Relaxed structures: GeSbTe3

In GeSbTe3, every Sb atom was replaced by P or Bi. Each began in the structure of GeSbTe3, and the atoms and the lattice relaxed within its symmetry.

GeSbTe3 (R-3), relaxed in rVV10 (our DFT code):
{"group": "R-3", "cell": {"a": 7.436, "c": 21.108}, "sites": [["Ge", "6c", 0, 0, 0.0583], ["Sb", "6c", 0, 0, 0.3335], ["Te", "18f", 0.0011, 0.6586, 0.9047]]}

GeSbTe3 (R-3), relaxed in optB88-vdW (VASP):
{"group": "R-3", "cell": {"a": 7.374, "c": 21.242}, "sites": [["Ge", "6c", 0, 0, 0.0578], ["Sb", "6c", 0, 0, 0.3338], ["Te", "18f", 0.0024, 0.3448, 0.9055]]}

GeSbTe3 (R-3), relaxed in HSE06+D3(BJ) (our DFT code):
{"group": "R-3", "cell": {"a": 7.138, "c": 20.539}, "sites": [["Ge", "6c", 0, 0, 0.0581], ["Sb", "6c", 0, 0, 0.3336], ["Te", "18f", 0.0023, 0.3451, 0.9043]]}

GeSbTe3 (R-3), relaxed in PBEsol+D3(BJ) (SIESTA):
{"group": "R-3", "cell": {"a": 7.199, "c": 20.001}, "sites": [["Ge", "6c", 0, 0, 0.0604], ["Sb", "6c", 0, 0, 0.3355], ["Te", "18f", 0.0061, 0.6548, 0.8998]]}

GePTe3 (R-3), relaxed in rVV10 (our DFT code):
{"group": "R-3", "cell": {"a": 7.087, "c": 21.313}, "sites": [["Ge", "6c", 0, 0, 0.0575], ["P", "6c", 0, 0, 0.3103], ["Te", "18f", 0.006, 0.3655, 0.9088]]}

GePTe3 (R-3), relaxed in optB88-vdW (VASP):
{"group": "R-3", "cell": {"a": 7.038, "c": 20.995}, "sites": [["Ge", "6c", 0, 0, 0.0579], ["P", "6c", 0, 0, 0.3202], ["Te", "18f", 0.009, 0.3701, 0.9107]]}

GePTe3 (R-3), relaxed in r2SCAN+D3(BJ) (GPAW) (doubtful: it relaxed to a cell whose proportions differ from the given one's by over 8%):
{"group": "R-3", "cell": {"a": 6.909, "c": 23.115}, "sites": [["Ge", "6c", 0, 0, 0.052], ["P", "6c", 0, 0, 0.3036], ["Te", "18f", 0.0122, 0.3167, 0.2443]]}

GePTe3 (R-3), relaxed in HSE06+D3(BJ) (our DFT code):
{"group": "R-3", "cell": {"a": 6.81, "c": 20.135}, "sites": [["Ge", "6c", 0, 0, 0.0587], ["P", "6c", 0, 0, 0.3189], ["Te", "18f", 0.0089, 0.6382, 0.9089]]}

GeBiTe3 (R-3), relaxed in rVV10 (our DFT code):
{"group": "R-3", "cell": {"a": 7.521, "c": 21.295}, "sites": [["Bi", "6c", 0, 0, 0.3329], ["Ge", "6c", 0, 0, 0.0579], ["Te", "18f", 0.0017, 0.3372, 0.0961]]}

GeBiTe3 (R-3), relaxed in optB88-vdW (VASP):
{"group": "R-3", "cell": {"a": 7.459, "c": 21.471}, "sites": [["Bi", "6c", 0, 0, "1/3"], ["Ge", "6c", 0, 0, 0.0574], ["Te", "18f", 0.0003, 0.3381, 0.095]]}

GeBiTe3 (R-3), relaxed in PBEsol+D3(BJ) (SIESTA):
{"group": "R-3", "cell": {"a": 7.295, "c": 20.136}, "sites": [["Bi", "6c", 0, 0, 0.3344], ["Ge", "6c", 0, 0, 0.0601], ["Te", "18f", 0.0024, 0.6591, 0.8989]]}

GeBiTe3 (R-3), held on the lattice of GeSbTe3, relaxed in rVV10 (our DFT code):
{"group": "R-3", "cell": {"a": 7.436, "c": 21.107}, "sites": [["Bi", "6c", 0, 0, 0.3332], ["Ge", "6c", 0, 0, 0.0583], ["Te", "18f", 0.0008, 0.3386, 0.0975]]}

GeBiTe3 (R-3), held on the lattice of GeSbTe3, relaxed in optB88-vdW (VASP):
{"group": "R-3", "cell": {"a": 7.374, "c": 21.241}, "sites": [["Bi", "6c", 0, 0, 0.3337], ["Ge", "6c", 0, 0, 0.0579], ["Te", "18f", 0.0009, 0.3404, 0.9033]]}

GeBiTe3 (R-3), held on the lattice of GeSbTe3, relaxed in HSE06+D3(BJ) (our DFT code):
{"group": "R-3", "cell": {"a": 7.138, "c": 20.537}, "sites": [["Bi", "6c", 0, 0, 0.333], ["Ge", "6c", 0, 0, 0.0583], ["Te", "18f", 0.0004, 0.3405, 0.0984]]}
